Relaxed surfaces of Sb3Te2 (R-3m)

Miller indices refer to the conventional cell with roughly a = 4.3 Å, c = 29.8 Å. A slab's termination, or an adsorbate's site, needn't be the most stable one. Unless it was free, the lattice is the bulk crystal's, which may come from another functional.

A (01-18) slab (9 Sb and 6 Te atoms), relaxed in RPBE with the first 5 atoms held:
15
Lattice="4.3043 0 0 0 14.4115 0 0 0 21.5151" pbc="T T F"
Te 2.152 11.191 9.839
Sb 0 13.396 10.224
Te 2.152 1.19 10.609
Sb 0 3.896 11.471
Sb 2.152 5.914 11.676
Te 0 13.907 7.337
Sb 2.152 1.761 7.72
Te 0 3.839 8.219
Sb 2.152 6.514 8.893
Sb 0 8.488 9.483
Te 0 8.471 12.303
Sb 2.152 10.821 12.679
Te 0 12.808 13.423
Sb 2.152 1.091 13.729
Sb 0 2.959 14.258

A (01-18) slab (9 Sb and 6 Te atoms), relaxed in RPBE with the first 8 atoms held:
15
Lattice="4.3043 0 0 0 14.4115 0 0 0 21.5151" pbc="T T F"
Te 0 13.907 6.087
Sb 2.152 1.761 6.47
Te 0 3.839 6.969
Sb 2.152 6.514 7.643
Sb 0 8.488 8.233
Te 2.152 11.191 8.589
Sb 0 13.396 8.974
Te 2.152 1.19 9.359
Sb 0 3.782 9.974
Sb 2.152 5.743 10.408
Te 0 8.392 11.04
Sb 2.152 10.768 11.425
Te 0 12.75 12.165
Sb 2.152 1.104 12.479
Sb 0 2.983 12.866

A (01-18) slab (9 Sb and 6 Te atoms), relaxed in RPBE with the first 8 atoms held:
15
Lattice="4.3043 0 0 0 14.4115 0 0 0 21.5151" pbc="T T F"
Sb 0 2.959 6.007
Sb 2.152 1.091 6.536
Te 0 12.808 6.842
Sb 2.152 10.821 7.586
Te 0 8.471 7.962
Sb 2.152 5.914 8.589
Sb 0 3.896 8.795
Te 2.152 1.19 9.656
Sb 0 13.422 10.054
Te 2.152 11.257 10.429
Sb 0 8.514 10.78
Sb 2.152 6.542 11.37
Te 0 3.857 12.04
Sb 2.152 1.782 12.54
Te 0 13.924 12.936

A (01-18) slab with H added as an adsorbate (1 H, 18 Sb and 12 Te atoms), relaxed in RPBE with the first 16 atoms held:
31
Lattice="8.6086 0 0 0 14.4115 0 0 0 21.5151" pbc="T T F"
Sb 0 2.959 6.007
Sb 4.304 2.959 6.007
Sb 2.152 1.091 6.536
Sb 6.456 1.091 6.536
Te 0 12.808 6.842
Te 4.304 12.808 6.842
Sb 2.152 10.821 7.586
Sb 6.456 10.821 7.586
Te 0 8.471 7.962
Te 4.304 8.471 7.962
Sb 2.152 5.914 8.589
Sb 6.456 5.914 8.589
Sb 0 3.896 8.795
Sb 4.304 3.896 8.795
Te 2.152 1.19 9.656
Te 6.456 1.19 9.656
Sb 8.594 13.339 10.037
Sb 4.306 13.435 10.028
Te 6.437 11.246 10.411
Te 2.163 11.253 10.422
Sb -0.001 8.547 10.785
Sb 4.285 8.513 10.778
Sb 2.112 6.556 11.365
Sb 6.458 6.598 11.351
Te 0 3.894 12.051
Te 4.288 3.859 12.279
Sb 2.115 2.021 12.513
Sb 6.278 1.768 12.576
Te 4.39 13.894 12.925
Te 8.456 13.422 13.044
H 1.544 13.479 13.136

A (01-18) slab with H added as an adsorbate (1 H, 18 Sb and 12 Te atoms), relaxed in RPBE with the first 16 atoms held:
31
Lattice="8.6086 0 0 0 14.4115 0 0 0 21.5151" pbc="T T F"
Te 0 13.907 6.087
Te 4.304 13.907 6.087
Sb 2.152 1.761 6.47
Sb 6.456 1.761 6.47
Te 0 3.839 6.969
Te 4.304 3.839 6.969
Sb 2.152 6.514 7.643
Sb 6.456 6.514 7.643
Sb 0 8.488 8.233
Sb 4.304 8.488 8.233
Te 2.152 11.191 8.589
Te 6.456 11.191 8.589
Sb 0 13.396 8.974
Sb 4.304 13.396 8.974
Te 2.152 1.19 9.359
Te 6.456 1.19 9.359
Sb 0.007 3.784 10.052
Sb 4.298 3.784 10.052
Sb 2.152 5.758 10.426
Sb 6.456 5.764 10.425
Te 0.007 8.414 11.046
Te 4.297 8.414 11.046
Sb 2.152 10.792 11.423
Sb 6.456 10.789 11.429
Te 0.002 12.799 12.158
Te 4.302 12.799 12.158
Sb 6.456 1.151 12.497
Sb 2.152 1.191 12.898
Sb 4.383 3.089 12.964
Sb 8.529 3.089 12.964
H 2.152 0.969 14.627

A (01-18) slab with OH added as an adsorbate (1 H, 1 O, 18 Sb and 12 Te atoms), relaxed in RPBE with the first 16 atoms held:
32
Lattice="8.6086 0 0 0 14.4115 0 0 0 21.5151" pbc="T T F"
Sb 0 2.959 6.007
Sb 4.304 2.959 6.007
Sb 2.152 1.091 6.536
Sb 6.456 1.091 6.536
Te 0 12.808 6.842
Te 4.304 12.808 6.842
Sb 2.152 10.821 7.586
Sb 6.456 10.821 7.586
Te 0 8.471 7.962
Te 4.304 8.471 7.962
Sb 2.152 5.914 8.589
Sb 6.456 5.914 8.589
Sb 0 3.896 8.795
Sb 4.304 3.896 8.795
Te 2.152 1.19 9.656
Te 6.456 1.19 9.656
Sb 0.035 13.436 10.082
Sb 4.276 13.435 10.067
Te 2.155 11.243 10.43
Te 6.454 11.258 10.432
Sb 4.321 8.522 10.777
Sb 8.592 8.521 10.781
Sb 6.462 6.505 11.389
Sb 2.155 6.574 11.362
Te 0.015 3.863 12.118
Te 4.264 3.857 12.253
Sb 6.452 1.981 12.515
Sb 2.142 1.564 12.871
Te 0.013 13.863 12.988
Te 4.3 13.871 12.96
O 2.062 1.808 14.883
H 2.556 2.617 15.108

A (01-18) slab with OH added as an adsorbate (1 H, 1 O, 18 Sb and 12 Te atoms), relaxed in RPBE with the first 16 atoms held:
32
Lattice="8.6086 0 0 0 14.4115 0 0 0 21.5151" pbc="T T F"
Te 0 13.907 6.087
Te 4.304 13.907 6.087
Sb 2.152 1.761 6.47
Sb 6.456 1.761 6.47
Te 0 3.839 6.969
Te 4.304 3.839 6.969
Sb 2.152 6.514 7.643
Sb 6.456 6.514 7.643
Sb 0 8.488 8.233
Sb 4.304 8.488 8.233
Te 2.152 11.191 8.589
Te 6.456 11.191 8.589
Sb 0 13.396 8.974
Sb 4.304 13.396 8.974
Te 2.152 1.19 9.359
Te 6.456 1.19 9.359
Sb 8.604 3.783 10.045
Sb 4.299 3.777 10.052
Sb 2.149 5.749 10.423
Sb 6.453 5.766 10.428
Te 0.006 8.412 11.047
Te 4.3 8.415 11.048
Sb 2.155 10.798 11.426
Sb 6.453 10.757 11.422
Te 4.3 12.793 12.15
Te 0.01 12.795 12.167
Sb 6.455 1.151 12.478
Sb 2.159 1.108 12.802
Sb 8.549 3.056 12.94
Sb 4.354 3.051 12.959
O 2.241 0.719 14.801
H 1.768 14.296 14.967

A (01-18) slab (18 Sb and 12 Te atoms), relaxed in RPBE with the first 16 atoms held:
30
Lattice="8.6086 0 0 0 14.4115 0 0 0 21.5151" pbc="T T F"
Sb 0 2.959 6.007
Sb 4.304 2.959 6.007
Sb 2.152 1.091 6.536
Sb 6.456 1.091 6.536
Te 0 12.808 6.842
Te 4.304 12.808 6.842
Sb 2.152 10.821 7.586
Sb 6.456 10.821 7.586
Te 0 8.471 7.962
Te 4.304 8.471 7.962
Sb 2.152 5.914 8.589
Sb 6.456 5.914 8.589
Sb 0 3.896 8.795
Sb 4.304 3.896 8.795
Te 2.152 1.19 9.656
Te 6.456 1.19 9.656
Sb 0.003 13.421 10.051
Sb 4.301 13.421 10.053
Te 2.152 11.248 10.429
Te 6.456 11.253 10.429
Sb 4.306 8.522 10.782
Sb 8.606 8.522 10.782
Sb 6.456 6.542 11.373
Sb 2.152 6.553 11.37
Te 0.002 3.846 12.081
Te 4.302 3.845 12.083
Sb 6.456 1.794 12.55
Sb 2.152 1.776 12.559
Te 0.003 13.918 12.932
Te 4.302 13.917 12.932
